Relaxed surfaces of KIn3Cl6 (Pmc21)

Miller indices refer to the conventional cell with roughly a = 10.4 Å, b = 7.2 Å, c = 7.5 Å. A slab's termination, or an adsorbate's site, needn't be the most stable one. Unless it was free, the lattice is the bulk crystal's, which may come from another functional.

A (111) slab (36 Cl, 18 In and 6 K atoms), relaxed in r2SCAN+rVV10 with the first 24 atoms held:
60
Lattice="10.4435 0 0 4.8824 11.6869 0 0 0 29.3265" pbc="T T F"
Cl 10.219 4.395 12.136
Cl 7.295 1.991 12.218
In 6.854 10.198 12.215
In 11.836 10.084 12.444
Cl 4.122 3.978 12.972
Cl 12.512 7.112 13.484
Cl 4.266 0.243 13.668
In 4.688 6.466 13.818
In 9.905 6.463 13.823
Cl 10.636 1.096 14.015
Cl 7.295 5.777 14.104
Cl 5.173 8.969 14.683
K 7.992 2.857 15.223
K 2.537 2.746 15.446
Cl 9.595 8.589 15.446
Cl 12.512 11.045 15.443
Cl 10.636 4.882 15.9
In 4.688 11.168 16.16
In 9.905 11.166 16.165
Cl 4.266 5.673 16.372
Cl 5.337 2.071 16.8
In 12.415 7.875 16.879
Cl 7.295 11.355 16.882
In 6.953 7.761 17.108
Cl 10.739 10.373 8.047
In 0.614 0.579 8.383
Cl 8.944 6.511 8.447
In 4.114 8.687 9.03
In 9.631 8.641 9.225
Cl 7.366 9.806 9.152
Cl 9.179 2.575 9.288
Cl 4.889 3.365 9.321
Cl 12.064 7.779 9.921
In 4.945 1.027 10.495
K 2.491 4.854 10.598
K 7.222 4.863 10.696
Cl 1.762 1.645 10.796
Cl 14.429 11.103 10.808
Cl 5.123 7.222 11.354
In 9.769 1.901 11.639
Cl 9.272 8.508 11.679
Cl 9.737 1.989 17.591
Cl 7.783 4.907 18.117
In 10.232 4.284 18.436
Cl 4.345 8.711 18.536
Cl 10.641 10.492 18.534
Cl 2.229 3.507 18.61
Cl 10.908 6.606 19.149
In 4.427 5.134 19.249
K 3.379 0.757 19.62
K 7.975 0.938 19.872
Cl 7.469 9.082 19.945
Cl 5.632 2.829 20.584
Cl 9.698 3.585 20.776
In 5.041 9.44 20.787
Cl 0.554 0.128 20.882
In 10.316 8.744 21.03
In 7.295 5.152 21.076
Cl 13.015 9.863 21.302
Cl 5.252 7.768 22.44

A (111) slab (36 Cl, 18 In and 6 K atoms), relaxed in r2SCAN+rVV10 with the first 26 atoms held:
60
Lattice="10.4435 0 0 4.8824 11.6869 0 0 0 29.7364" pbc="T T F"
Cl 6.951 9.435 12.444
Cl 9.148 2.566 12.628
In 4.344 8.786 12.783
In 9.571 8.789 12.779
Cl 5.075 3.419 12.975
Cl 12.178 8.1 13.064
Cl 10.055 11.292 13.644
K 2.431 5.18 14.184
Cl 2.068 1.682 14.403
K 7.419 5.069 14.406
Cl 14.478 10.912 14.407
Cl 5.075 7.205 14.861
In 4.688 1.804 15.121
In 9.905 1.802 15.126
Cl 9.148 7.996 15.333
Cl 7.295 1.991 15.843
Cl 10.219 4.395 15.76
In 6.854 10.198 15.84
In 11.836 10.084 16.069
Cl 4.122 3.978 16.596
Cl 12.512 7.112 17.108
Cl 4.266 0.243 17.292
In 4.688 6.466 17.443
In 9.905 6.463 17.448
Cl 10.636 1.096 17.64
Cl 7.295 5.777 17.729
In 14.828 11.641 7.122
In 9.209 10.704 7.732
Cl 12.387 10.834 8.118
Cl 6.41 10.264 8.669
Cl 10.179 5.816 8.813
Cl 10.016 2.025 9.182
Cl 4.177 1.147 9.408
K 12.436 7.891 9.694
K 7.397 7.4 9.753
Cl 7.274 4.156 9.979
In 4.318 3.913 10.169
Cl 9.836 9.385 10.269
In 9.694 4.131 10.567
In 7.057 0.707 10.657
Cl 14.168 10.312 10.949
In 1.553 0.517 11.008
Cl 4.613 6.848 11.208
Cl 12.031 4.184 11.406
Cl 9.113 6.227 12.171
Cl 5.125 9.069 18.145
Cl 9.548 8.558 18.723
K 8.003 2.856 18.886
Cl 12.713 11.092 18.894
K 2.542 2.724 19.126
Cl 10.537 4.999 19.328
In 15.065 11.298 19.768
Cl 4.153 5.951 19.893
Cl 7.1 11.146 20.116
Cl 5.35 2.252 20.279
In 12.452 7.858 20.289
In 6.835 8.194 20.454
In 10.194 11.365 20.578
Cl 9.882 1.635 21.048
Cl 4.264 9.544 21.493

A (120) slab (48 Cl, 24 In and 8 K atoms), relaxed in r2SCAN+rVV10 with the first 29 atoms held:
80
Lattice="7.6208 0 0 0 22.1069 0 0 0 28.8073" pbc="T T F"
K 4.379 6.962 12.165
Cl 1.505 14.761 12.31
Cl 2.296 4.572 12.622
Cl 3.646 17.864 12.609
In 0.008 9.48 12.848
In 3.819 20.536 12.841
Cl 3.938 1.102 13.14
Cl 5.316 14.485 13.117
Cl 6.106 4.307 13.398
In 3.28 12.024 13.527
In 7.09 0.857 13.859
Cl 2.296 8.574 13.988
Cl 0.128 11.778 14.246
Cl 1.505 20.502 14.269
In 3.819 3.401 14.538
In 0.008 14.452 14.545
Cl 6.106 8.309 14.764
Cl 7.456 17.124 14.777
Cl 5.316 20.227 15.076
K 0.569 5.919 15.221
K 4.379 16.862 15.544
Cl 1.505 2.554 15.689
Cl 3.646 5.657 15.988
Cl 2.296 14.472 16.001
In 3.819 8.329 16.22
In 0.008 19.38 16.227
Cl 5.316 2.279 16.496
Cl 3.938 11.003 16.519
Cl 6.106 14.207 16.777
In 3.848 5.319 7.924
In 0.018 16.293 7.963
Cl 6.512 10.712 8.213
Cl 7.437 18.97 8.328
Cl 4.887 22.043 8.272
In 3.836 10.629 8.445
In 7.554 21.838 8.699
K 0.632 8.238 8.936
Cl 1.215 5.017 9.127
Cl 3.782 7.777 9.12
K 4.457 19.108 9.206
Cl 2.417 16.722 9.489
Cl 3.91 13.241 10.028
In 3.353 1.524 10.076
Cl 5.378 4.601 10.106
Cl 5.92 16.422 10.256
In 6.953 12.591 10.376
Cl 2.34 20.779 10.779
Cl 0.125 1.941 11.082
Cl 1.508 10.434 11.052
In 0.051 4.425 11.31
In 3.765 15.434 11.256
Cl 6.022 20.607 11.525
Cl 7.499 7.19 11.687
Cl 5.496 10.279 11.706
K 0.491 18.225 11.825
In 3.256 0.021 17.126
Cl 0.776 8.098 17.402
Cl 2.928 18.691 17.45
In 7.236 11.127 17.541
Cl 7.567 22.035 17.577
In 3.86 13.36 17.812
In 0.007 2.413 17.913
Cl 7.319 4.856 17.942
K 4.196 4.432 18.848
K 0.689 15.73 18.85
Cl 1.766 12.638 18.996
Cl 3.821 15.619 18.985
Cl 2.139 2.145 19.15
In 3.419 9.694 19.352
Cl 5.252 12.206 19.55
In 3.97 18.506 19.621
In 0.182 7.44 19.654
Cl 6.307 18.058 19.752
Cl 6.176 2.108 19.948
Cl 4.244 20.956 19.917
Cl 5.504 7.035 20.071
In 7.116 21.523 20.432
Cl 0.368 9.697 20.504
Cl 1.977 6.218 20.562
Cl 2.246 17.946 21.116

A (210) slab (36 Cl, 18 In and 6 K atoms), relaxed in r2SCAN+rVV10 with the first 28 atoms held:
60
Lattice="7.6208 0 0 0 17.7028 0 0 0 30.3055" pbc="T T F"
In 7.09 10.571 12.092
Cl 3.646 1.345 12.366
Cl 2.296 4.881 12.397
Cl 6.106 4.22 12.881
Cl 2.296 14.325 13.205
Cl 6.106 13.663 13.689
Cl 7.456 17.2 13.72
In 3.28 7.974 13.994
In 3.819 3.403 14.086
In 3.819 12.268 14.105
K 4.379 16.546 14.199
Cl 0.128 7.361 14.443
Cl 1.505 10.915 14.564
Cl 5.316 10.227 15.067
Cl 1.505 2.557 15.238
Cl 5.316 1.87 15.742
Cl 3.938 5.423 15.862
K 0.569 13.941 16.107
In 0.008 0.516 16.201
In 0.008 9.381 16.219
In 7.09 4.811 16.311
Cl 3.646 13.287 16.586
Cl 2.296 16.824 16.616
Cl 6.106 16.162 17.101
Cl 2.296 8.564 17.424
Cl 6.106 7.903 17.909
Cl 7.456 11.439 17.939
In 3.28 2.213 18.214
In 0.146 3.458 7.712
Cl 2.306 2.815 9.198
In 3.936 0.478 9.441
Cl 6.137 2.214 9.54
Cl 7.503 5.542 9.677
K 4.456 4.85 10.185
In 3.171 13.848 10.217
Cl 0.181 13.168 10.548
Cl 1.333 16.572 10.576
Cl 5.3 15.905 11.194
Cl 1.541 8.25 11.4
Cl 5.473 7.594 11.72
Cl 3.938 11.386 11.715
K 0.624 1.991 11.807
In 0.021 6.379 12.028
In 7.523 15.167 11.993
In 3.831 6.405 18.278
In 3.713 15.32 18.313
K 4.435 10.793 18.498
Cl 0.127 1.398 18.591
Cl 1.663 5.19 18.586
Cl 5.351 4.534 18.905
Cl 1.489 14.582 19.112
Cl 5.143 13.915 19.73
Cl 3.992 17.319 19.758
K 0.645 7.934 20.12
In 6.981 16.639 20.089
Cl 3.692 7.242 20.628
Cl 2.326 10.57 20.766
In 0.125 12.306 20.865
Cl 6.116 9.97 21.107
In 3.956 9.326 22.593

A (101) slab (48 Cl, 24 In and 8 K atoms), relaxed in r2SCAN+rVV10 with the first 28 atoms held:
80
Lattice="12.9425 0 0 0 14.2814 0 0 0 27.8793" pbc="T T F"
K 7.066 5.185 11.889
K 7.066 12.326 11.889
Cl 9.792 3.161 12.04
Cl 9.792 10.301 12.04
In 4.631 1.789 12.969
In 11.084 5.352 12.983
In 4.631 8.93 12.969
In 11.084 12.493 12.983
Cl 12.313 0.426 13.94
Cl 12.313 7.567 13.94
In 2.191 5.531 14.08
In 2.191 12.671 14.08
Cl 8.878 5.995 14.376
Cl 5.166 6.714 14.432
Cl 8.878 13.136 14.376
Cl 5.166 13.855 14.432
Cl 6.374 3.161 14.53
Cl 6.374 10.301 14.53
Cl 2.579 2.369 14.613
Cl 2.579 9.51 14.613
K 9.309 1.956 14.969
K 9.309 9.096 14.969
Cl 12.036 3.98 15.12
Cl 12.036 11.121 15.12
In 6.875 5.352 16.049
In 6.875 12.493 16.049
In 0.385 1.789 16.063
In 0.385 8.93 16.063
Cl 8.001 7.713 7.924
In 10.09 5.697 7.969
In 10.578 12.71 8.022
Cl 10.417 1.891 8.15
Cl 4.199 5.686 8.26
Cl 0.548 6.53 8.621
Cl 4.072 13.509 8.585
K 4.724 2.401 8.732
Cl 10.973 9.83 8.668
Cl 1.75 3.06 8.767
Cl 0.365 13.543 8.769
K 4.912 8.745 8.877
Cl 2.13 10.318 8.913
Cl 7.759 3.946 9.149
Cl 7.594 11.056 9.148
In 2.315 5.275 9.794
In 8.901 9.078 9.832
In 8.944 1.915 10.033
In 2.344 12.541 9.986
Cl 6.771 0.976 10.631
In 12.9 1.66 10.573
Cl 10.085 6.9 10.581
In 0.158 8.707 10.64
Cl 9.869 13.886 10.704
Cl 2.883 7.351 11.207
Cl 6.972 8.28 11.296
Cl 4.095 4.166 11.397
Cl 2.364 0.349 11.539
Cl 0.658 4.622 11.72
Cl 4.032 11.606 11.705
Cl 0.567 11.683 11.791
In 4.336 8.999 16.893
In 4.503 1.612 17.035
Cl 1.439 6.811 17.054
Cl 7.458 0.479 17.231
Cl 1.544 14.109 17.238
Cl 7.405 7.641 17.258
Cl 8.746 11.252 17.445
Cl 11.119 1.234 17.479
Cl 8.667 4.077 17.494
Cl 11.13 8.382 17.451
Cl 4.985 4.769 17.672
K 11.589 5.337 17.685
Cl 5.003 11.922 17.652
K 11.836 12.484 17.741
Cl 1.294 10.326 17.908
Cl 1.161 3.331 18.045
In 8.863 9.034 19.122
In 8.815 1.817 19.191
In 2.737 5.306 19.183
In 3.064 13.061 19.61
Cl 4.475 0.954 19.841

A (110) slab (24 Cl, 12 In and 4 K atoms), relaxed in r2SCAN+rVV10 with the first 18 atoms held:
40
Lattice="7.6208 0 0 0 12.6658 0 0 0 27.3622" pbc="T T F"
Cl 3.938 1.63 11.724
Cl 7.456 7.994 11.678
Cl 1.505 11.386 12.09
Cl 2.296 5.112 12.15
K 4.379 7.537 12.347
In 7.09 1.202 12.351
Cl 6.106 4.649 12.827
Cl 5.316 10.905 12.794
In 3.819 3.472 13.685
In 0.008 9.782 13.678
Cl 2.296 8.605 14.535
Cl 1.505 2.349 14.568
K 0.569 5.717 15.015
In 3.28 12.052 15.011
Cl 6.106 8.142 15.212
Cl 5.316 1.869 15.272
Cl 0.128 11.624 15.638
Cl 3.646 5.26 15.684
In 7.615 1.294 7.872
Cl 2.299 12.653 8.824
Cl 1.417 6.287 8.941
In 3.278 4.01 9.435
K 0.69 9.834 9.381
Cl 5.381 6.005 9.629
Cl 6.136 12.289 9.594
Cl 3.735 9.537 9.924
Cl 0.156 3.084 10.049
In 7.551 5.555 10.813
In 3.806 11.854 10.806
In 3.741 7.699 16.55
In 7.616 1.4 16.556
Cl 3.966 10.17 17.313
Cl 7.546 3.717 17.438
Cl 1.57 7.249 17.733
Cl 2.325 0.965 17.768
In 7.088 9.244 17.927
K 4.5 3.42 17.981
Cl 5.228 6.967 18.422
Cl 6.11 0.601 18.538
In 3.805 11.96 19.49

A (201) slab (36 Cl, 18 In and 6 K atoms), relaxed in r2SCAN+rVV10 with the first 22 atoms held:
60
Lattice="7.1407 0 0 0 18.4862 0 0 0 28.1872" pbc="T T F"
Cl 3.98 10.121 11.782
Cl 0.426 8.949 12.092
Cl 3.98 0.311 12.608
In 1.61 6.028 12.752
In 1.789 11.1 13.047
Cl 5.995 15.573 12.959
In 1.789 1.844 13.067
Cl 4.771 6.571 13.125
K 1.956 16.177 13.374
Cl 6.714 3.321 13.559
Cl 3.161 13.263 13.939
Cl 6.714 12.091 14.249
Cl 3.161 3.453 14.764
In 5.531 9.169 14.908
Cl 1.145 0.228 15.115
In 5.352 4.986 15.223
In 5.352 14.242 15.204
Cl 2.369 9.712 15.281
K 5.185 0.833 15.53
Cl 0.426 6.463 15.715
Cl 3.98 16.404 16.095
Cl 0.426 15.233 16.405
Cl 0.405 2.188 8.323
Cl 3.9 12.237 8.437
In 2.051 14.047 8.375
In 1.847 4.555 8.496
In 1.353 18.009 8.598
Cl 6.028 9.228 8.925
Cl 4.435 0.227 9.145
K 2.04 9.852 9.225
Cl 6.409 15.607 9.452
Cl 3.226 7.094 10.076
Cl 6.798 5.891 10.284
In 5.629 2.723 10.504
Cl 3.142 15.679 10.701
In 5.418 7.916 10.863
Cl 1.174 12.412 10.883
In 5.183 17.143 10.917
Cl 2.452 3.574 11.038
K 5.226 13.001 11.099
Cl 0.231 18.449 11.371
Cl 3.813 6.663 16.608
Cl 5.982 3.482 17.238
In 1.858 12.38 17.187
In 1.69 8.158 17.327
In 1.848 17.491 17.314
Cl 4.936 12.928 17.492
K 1.942 3.991 17.619
Cl 6.759 9.559 17.702
Cl 3.171 1.032 17.974
Cl 6.785 18.256 18.162
Cl 3.171 9.564 18.705
Cl 1.08 6.623 19.161
In 6.525 15.392 19.31
Cl 2.255 16.068 19.256
K 5.122 7.073 19.377
In 5.624 11.457 19.829
Cl 0.829 12.794 19.804
In 5.26 2.247 19.894
Cl 3.786 4.406 20.056

A (010) slab (24 Cl, 12 In and 4 K atoms), relaxed in r2SCAN+rVV10 with the first 18 atoms held:
40
Lattice="7.6208 0 0 0 10.4609 0 0 0 29.8414" pbc="T T F"
Cl 6.106 2.115 12.186
Cl 6.106 8.346 12.186
Cl 3.938 5.23 12.978
K 0.569 0 13.391
In 3.819 2.604 13.558
In 3.819 7.857 13.558
In 7.09 5.23 13.737
Cl 3.646 0 14.202
Cl 1.505 3.033 14.921
Cl 1.505 7.428 14.921
Cl 5.316 3.033 15.773
Cl 5.316 7.428 15.773
Cl 7.456 0 16.492
In 3.28 5.23 16.957
In 0.008 2.604 17.136
In 0.008 7.857 17.136
K 4.379 0 17.303
Cl 0.128 5.23 17.716
Cl 1.364 3.229 8.155
Cl 5.163 2.922 8.815
Cl 4.863 7.596 8.768
In 7.428 7.645 9.363
In 3.269 5.231 9.677
Cl 7.584 0.256 9.78
In 7.354 2.7 9.836
K 4.337 10.422 10.098
Cl 7.58 4.954 10.898
Cl 2.385 2.121 11.532
Cl 2.389 8.319 11.627
Cl 2.965 8.014 18.524
Cl 2.325 2.048 18.693
Cl 6.125 1.767 19.516
Cl 4.65 5.177 19.677
K 0.743 10.068 19.989
In 7.427 4.796 20.54
In 4.045 7.514 20.688
In 3.884 2.47 21.016
Cl 6.448 7.713 21.055
Cl 3.615 9.887 21.334
Cl 2.419 6.525 22.102

A (013) slab (60 Cl, 30 In and 10 K atoms), relaxed in r2SCAN+rVV10 with the first 39 atoms held:
100
Lattice="10.4609 0 0 0 22.7373 0 0 0 27.641" pbc="T T F"
In 5.23 7.145 11.53
Cl 3.033 12.549 11.568
Cl 7.428 12.549 11.568
In 5.23 18.844 11.647
Cl 2.115 1.703 12.593
Cl 8.346 1.703 12.593
K 0 18.15 12.567
K 0 7.102 12.681
Cl 0 21.317 12.915
Cl 3.033 5.348 13.051
Cl 7.428 5.348 13.051
Cl 5.23 9.903 13.209
In 2.604 10.49 13.291
In 7.857 10.49 13.291
Cl 0 11.154 13.344
In 2.604 21.866 13.294
In 7.857 21.866 13.294
Cl 2.115 15.664 13.515
Cl 8.346 15.664 13.515
Cl 5.23 22.373 13.601
In 5.23 13.873 13.923
In 5.23 2.834 14.04
Cl 3.033 19.277 13.962
Cl 7.428 19.277 13.962
K 0 2.14 14.96
Cl 2.115 8.431 14.987
Cl 8.346 8.431 14.987
K 0 13.83 15.074
Cl 0 5.308 15.309
Cl 3.033 12.075 15.444
Cl 7.428 12.075 15.444
Cl 5.23 16.631 15.603
In 2.604 5.856 15.687
In 7.857 5.856 15.687
In 2.604 17.218 15.685
In 7.857 17.218 15.685
Cl 0 17.882 15.738
Cl 2.115 22.391 15.909
Cl 8.346 22.391 15.909
Cl 3.456 6.736 7.301
Cl 2.12 10.789 7.923
In 2.191 18.492 7.885
K 10.328 4.564 8.081
Cl 0.209 7.693 8.316
In 8.18 19.508 8.297
In 7.684 8.303 8.394
In 2.588 8.522 8.603
Cl 7.597 14.37 8.634
Cl 4.705 19.545 8.568
Cl 2.142 2.563 8.705
Cl 2.768 14.553 8.658
In 4.867 12.498 9.04
Cl 8.418 2.28 9.051
In 5.117 22.313 9.118
Cl 0.236 20.15 9.182
Cl 4.982 9.253 9.289
Cl 7.373 5.675 9.424
In 3.216 4.534 10.05
K 0.004 11.414 10.173
K 0.321 0.471 10.269
Cl 8.182 17.481 10.529
Cl 7.319 21.109 10.515
Cl 2.327 17.513 10.624
In 7.852 15.069 10.923
Cl 3.086 21.265 10.949
In 7.939 3.712 11.018
Cl 2.147 8.53 11.038
Cl 10.396 14.457 10.986
In 2.5 15.066 11.033
Cl 5.494 2.994 11.126
Cl 10.325 4.426 11.185
Cl 8.402 9.054 11.167
Cl 5.27 15.435 11.297
Cl 4.965 6.482 15.977
Cl 2.846 3.393 16.222
In 5.189 20.322 16.264
In 5.844 10.152 16.99
Cl 8.343 15.221 17.019
K 0.035 9.091 17.495
K 0.069 20.384 17.517
Cl 0.276 12.234 17.63
Cl 7.464 18.751 17.613
In 2.784 12.576 17.907
Cl 10.365 1.656 17.995
Cl 1.99 6.47 18.022
Cl 5.24 13.047 18.02
Cl 3.205 18.862 18.008
In 7.969 0.665 18.173
In 2.934 1.234 18.182
Cl 5.599 22.612 18.205
Cl 2.329 14.932 18.325
Cl 7.227 2.986 18.398
K 10.05 4.619 18.536
In 4.934 16.59 18.627
Cl 8.148 6.932 18.651
In 5.677 5.863 18.8
Cl 7.909 10.452 18.789
Cl 2.907 10.501 19.082
In 8.263 13.055 19.217
Cl 8.78 21.83 19.776
